Relaxed surfaces of CrTi3Co4Si4 (Pmc21)

Miller indices refer to the conventional cell with roughly a = 7.4 Å, b = 6.8 Å, c = 6.0 Å. A slab's termination, or an adsorbate's site, needn't be the most stable one. Unless it was free, the lattice is the bulk crystal's, which may come from another functional.

A (011) slab (24 Co, 6 Cr, 24 Si and 18 Ti atoms, net moment 3 μB), relaxed in r2SCAN with the first 24 atoms held:
72
Lattice="7.36 0 0 0 9.1025 0 0 0 26.8483" pbc="T T F"
Si 1.802 3.004 11.867
Si 5.558 3.004 11.867
Cr 0 4.822 11.893
Ti 3.68 4.822 11.97
Ti 1.867 0.4 12.075
Ti 5.493 0.4 12.075
Co 3.68 7.521 12.469
Co 0 7.565 12.478
Co 3.68 2.362 13.007
Si 1.802 6.311 12.968
Si 5.558 6.311 12.968
Co 0 2.365 13.052
Co 1.812 4.172 13.812
Co 5.548 4.172 13.812
Si 0 0.23 13.911
Si 3.68 0.179 13.937
Co 1.812 8.099 14.364
Co 5.548 8.099 14.364
Cr 0 6.115 14.775
Ti 3.68 6.191 14.784
Ti 1.867 1.728 14.925
Ti 5.493 1.728 14.925
Si 3.68 3.603 14.934
Si 0 3.571 14.981
Si 1.801 7.888 7.401
Si 5.559 7.888 7.401
Cr 0 0.778 7.62
Ti 1.836 5.208 7.633
Ti 5.524 5.208 7.633
Ti 3.68 0.707 7.682
Co 3.68 3.529 8.084
Co 0 3.594 8.133
Si 1.809 2.4 8.255
Si 5.551 2.4 8.255
Co 3.68 7.418 8.495
Co 0 7.453 8.551
Co 1.848 0.201 9.23
Co 5.512 0.201 9.23
Si 3.68 5.308 9.426
Si 0 5.37 9.451
Co 1.819 4.11 9.864
Co 5.541 4.11 9.864
Ti 3.68 2.243 10.247
Cr 0 2.119 10.261
Ti 1.878 6.849 10.401
Ti 5.482 6.849 10.401
Si 3.68 8.727 10.422
Si 0 8.693 10.456
Si 1.805 6.978 16.399
Si 5.555 6.978 16.399
Cr 0 8.815 16.406
Ti 3.68 8.797 16.488
Ti 1.849 4.335 16.623
Ti 5.511 4.335 16.623
Co 0 2.492 16.94
Co 3.68 2.413 16.982
Si 1.79 1.206 17.462
Si 5.57 1.206 17.462
Co 0 6.394 17.615
Co 3.68 6.361 17.588
Co 1.83 8.166 18.355
Co 5.53 8.166 18.355
Si 3.68 4.178 18.529
Si 0 4.186 18.551
Co 1.855 2.969 18.868
Co 5.505 2.969 18.868
Cr 0 0.988 19.152
Ti 3.68 1.137 19.167
Ti 1.837 5.816 19.307
Ti 5.523 5.816 19.307
Si 3.68 7.651 19.512
Si 0 7.622 19.573

A (101) slab (24 Co, 6 Cr, 24 Si and 18 Ti atoms, net moment 0.9 μB), relaxed in r2SCAN with the first 24 atoms held:
72
Lattice="6.8183 0 0 0 9.5151 0 0 0 27.8007" pbc="T T F"
Si 5.921 1.048 12.026
Si 0.952 5.815 12.015
Ti 0.446 3.293 12.232
Ti 6.372 8.009 12.198
Co 1.272 0.559 12.622
Co 5.52 5.34 12.595
Co 4.697 2.753 12.805
Co 2.122 7.553 12.84
Cr 3.88 0.078 13.21
Ti 2.99 4.799 13.254
Si 2.535 2.247 13.405
Si 4.283 7.064 13.454
Si 5.867 3.904 14.347
Si 0.897 8.652 14.358
Ti 0.446 6.098 14.53
Ti 6.372 1.382 14.564
Co 1.298 3.429 14.927
Co 5.547 8.164 14.955
Co 2.122 0.842 15.137
Co 4.697 5.642 15.172
Cr 2.938 7.682 15.542
Ti 3.829 2.888 15.587
Si 4.283 0.336 15.738
Si 2.535 5.153 15.786
Si 0.882 0.084 7.231
Si 5.891 4.841 7.247
Ti 0.345 7.145 7.614
Ti 6.359 2.366 7.689
Co 1.19 4.312 8.02
Co 5.553 9.191 8.035
Co 2.033 1.78 8.243
Co 4.683 6.55 8.187
Cr 3.881 3.901 8.619
Si 2.466 6.067 8.618
Ti 3.048 8.592 8.55
Si 4.219 1.373 8.708
Si 5.819 7.708 9.715
Ti 0.423 0.367 9.808
Si 0.938 2.938 9.765
Ti 6.408 5.179 9.824
Co 5.541 2.43 10.263
Co 1.261 7.244 10.257
Co 2.138 4.678 10.486
Co 4.672 9.464 10.517
Cr 2.972 1.962 10.884
Ti 3.758 6.661 10.886
Si 4.32 4.152 11.078
Si 2.516 8.963 11.107
Si 0.976 2.005 16.682
Si 5.919 6.755 16.692
Ti 6.437 4.234 16.893
Ti 0.395 9.019 16.93
Co 5.559 1.488 17.269
Co 1.252 6.22 17.305
Co 2.126 3.749 17.514
Co 4.694 8.464 17.484
Cr 3.888 5.788 17.825
Ti 3.032 1.002 17.955
Si 4.333 3.261 18.049
Si 2.517 7.95 18.005
Si 5.836 0.046 19.155
Ti 0.347 2.258 19.182
Si 0.889 4.807 19.173
Ti 6.471 7.045 19.217
Co 5.517 4.381 19.521
Co 1.323 9.211 19.479
Co 4.62 1.84 19.74
Co 2.203 6.549 19.7
Cr 2.996 3.854 20.045
Ti 3.681 8.58 20.185
Si 4.293 6.051 20.429
Si 2.512 1.406 20.514

A (111) slab (24 Co, 6 Cr, 24 Si and 18 Ti atoms, net moment 4.2 μB), relaxed in r2SCAN with the first 28 atoms held:
72
Lattice="9.1025 0 0 3.9952 8.6357 0 0 0 26.1111" pbc="T T F"
Ti 6.262 8.033 10.949
Si 3.765 1.519 11.061
Si 6.787 3.548 11.2
Ti 8.276 5.67 11.332
Cr 6.983 1.067 11.798
Co 5.576 5.409 11.757
Co 8.926 3.115 11.925
Si 9.526 0.959 11.973
Co 10.736 5.128 12.216
Si 10.093 7.325 12.227
Co 4.999 2.826 12.395
Ti 3.596 7.161 12.37
Ti 2.267 2.579 12.902
Si 3.816 4.642 13.008
Cr 4.28 0.211 13.191
Si 6.787 6.749 13.165
Ti 6.907 4.198 13.731
Co 5.533 8.541 13.69
Si 9.495 4.12 13.858
Co 8.926 6.299 13.879
Si 6.098 1.761 14.112
Co 10.732 8.241 14.179
Ti 8.703 1.707 14.323
Co 4.999 6.01 14.35
Ti 11.369 5.67 14.799
Si 3.765 7.791 14.911
Si 2.791 1.185 15.05
Ti 4.281 3.307 15.182
Si 10.803 5.722 7.319
Ti 12.388 7.758 7.744
Co 9.736 7.567 8.009
Si 4.487 3.298 8.085
Cr 1.971 3.403 8.133
Co 3.809 5.441 8.12
Si 1.106 1.047 8.3
Co 5.665 7.501 8.456
Ti 3.721 0.906 8.571
Co 9.019 5.121 8.621
Si 7.83 6.978 9.027
Ti 6.289 4.914 9.053
Si 6.726 0.541 9.186
Cr 8.323 2.552 9.418
Co 5.549 2.283 9.85
Ti 10.841 6.56 9.874
Co 8.877 0.044 9.953
Si 4.387 6.475 10.016
Co 1.632 1.93 10.349
Si 10.113 4.094 10.304
Ti 3.618 4.055 10.462
Co 8.989 8.361 10.486
Co 1.578 3.05 15.624
Cr 6.985 7.339 15.622
Co 4.913 0.795 15.776
Si 9.484 7.267 15.777
Co 6.769 2.691 16.149
Si 6.156 4.922 16.064
Ti 8.776 4.815 16.244
Co 1 0.437 16.253
Ti 7.328 0.116 16.765
Si 8.963 2.212 16.949
Cr 4.355 6.456 16.924
Si 2.78 4.462 17.111
Ti 2.779 1.867 17.524
Co 10.621 6.32 17.495
Co 4.92 3.942 17.658
Si 5.411 1.742 17.827
Co 6.792 5.93 17.932
Si 6.017 8.036 17.974
Ti 8.596 7.958 18.035
Co 9.974 3.823 18.076
Ti 7.275 3.62 18.349
Si 8.893 5.605 18.835

A (221) slab (40 Co, 10 Cr, 40 Si and 30 Ti atoms, net moment 0.3 μB), relaxed in r2SCAN with the first 38 atoms held:
120
Lattice="10.0329 0 0 4.6337 13.057 0 0 0 25.2456" pbc="T T F"
Ti 8.967 0.702 10.61
Ti 6.307 7.217 10.644
Si 7.98 5.255 10.763
Si 5.243 11.781 10.806
Si 6.687 1.935 10.898
Si 4.024 8.492 10.866
Co 7.405 11.212 10.93
Co 10.145 4.669 10.965
Co 0.864 2.327 12.002
Co 8.216 8.83 11.97
Si 3.045 1.785 12.099
Si 4.232 5.061 12.07
Si 10.434 8.293 12.147
Si 11.622 11.57 12.118
Cr 12.03 6.283 12.319
Ti 9.365 12.878 12.306
Ti 8.36 3.237 12.37
Ti 5.7 9.751 12.404
Co 6.451 5.315 12.575
Co 13.802 11.884 12.571
Co 7.262 0.692 12.685
Co 4.521 7.235 12.65
Cr 12.67 9.332 12.836
Ti 5.302 2.842 12.893
Ti 8.967 6.273 12.92
Ti 6.307 12.787 12.954
Si 10.643 4.295 13.116
Si 7.98 10.825 13.073
Si 9.423 1.005 13.176
Co 2.771 3.726 13.24
Si 6.687 7.505 13.208
Co 10.145 10.24 13.275
Co 3.582 1.344 14.28
Co 10.897 7.898 14.312
Si 6.988 4.083 14.428
Si 3.045 7.355 14.409
Si 4.232 10.631 14.38
Si 5.8 0.807 14.457
Si 8.824 7.016 7.431
Si 1.666 0.394 7.493
Si 7.734 3.573 7.457
Co 5.563 4.146 7.541
Si 5.115 10.165 7.491
Co 12.937 10.64 7.565
Ti 9.509 1.734 7.764
Ti 2.913 5.086 7.86
Cr 6.679 8.216 7.887
Ti 10.251 11.638 7.878
Co 3.806 0.641 8.033
Co 10.994 7.11 8.027
Co 1.768 2.604 8.086
Co 9.122 9.171 8.098
Ti 9.885 4.767 8.343
Cr 7.29 11.241 8.317
Ti 6.249 1.578 8.376
Si 3.957 2.831 8.444
Si 5.22 6.225 8.355
Ti 3.591 8.158 8.36
Si 11.3 9.313 8.434
Si 12.579 12.759 8.362
Co 7.446 5.593 8.544
Co 4.761 12.163 8.572
Co 8.215 3.255 9.713
Co 5.492 9.823 9.715
Si 11.639 5.983 9.837
Si 7.673 9.28 9.84
Si 8.875 12.538 9.816
Si 10.432 2.721 9.875
Cr 1.981 0.715 10.044
Ti 5.665 4.193 9.992
Ti 9.383 7.331 9.985
Ti 12.97 10.712 9.986
Co 4.528 1.67 10.33
Co 3.786 6.306 10.26
Co 11.099 12.802 10.271
Co 11.891 8.185 10.357
Cr 2.66 3.752 10.513
Ti 9.972 10.31 10.535
Ti 4.756 5.415 14.646
Cr 12.035 11.874 14.624
Ti 8.345 8.838 14.737
Ti 1.005 2.308 14.771
Co 9.171 4.389 14.858
Co 6.452 10.88 14.909
Co 7.235 6.261 14.993
Co 14.545 12.802 14.969
Cr 8.06 1.844 15.152
Si 3.367 3.33 15.324
Ti 11.707 5.292 15.299
Ti 5.335 8.4 15.314
Ti 8.956 11.845 15.263
Si 9.426 6.572 15.427
Si 10.681 9.884 15.365
Si 2.04 0.055 15.494
Co 12.822 9.299 15.538
Co 5.521 2.74 15.57
Co 6.195 0.454 16.706
Co 3.533 6.939 16.689
Si 9.6 3.251 16.8
Si 13.065 12.906 16.774
Cr 7.304 4.369 16.851
Si 5.785 6.317 16.892
Si 7.033 9.749 16.899
Ti 4.741 10.997 16.854
Ti 3.751 1.333 16.951
Ti 11.022 7.894 16.984
Co 1.827 3.417 17.105
Co 9.26 10 17.137
Co 9.977 5.405 17.215
Cr 8.016 7.424 17.269
Co 7.29 11.938 17.256
Ti 0.648 1.005 17.421
Ti 4.194 4.321 17.45
Ti 11.602 10.892 17.455
Co 8.089 1.876 17.69
Co 5.419 8.397 17.713
Si 3.254 8.983 17.766
Si 5.924 2.459 17.851
Si 2.04 5.626 17.864
Si 9.417 12.157 17.861
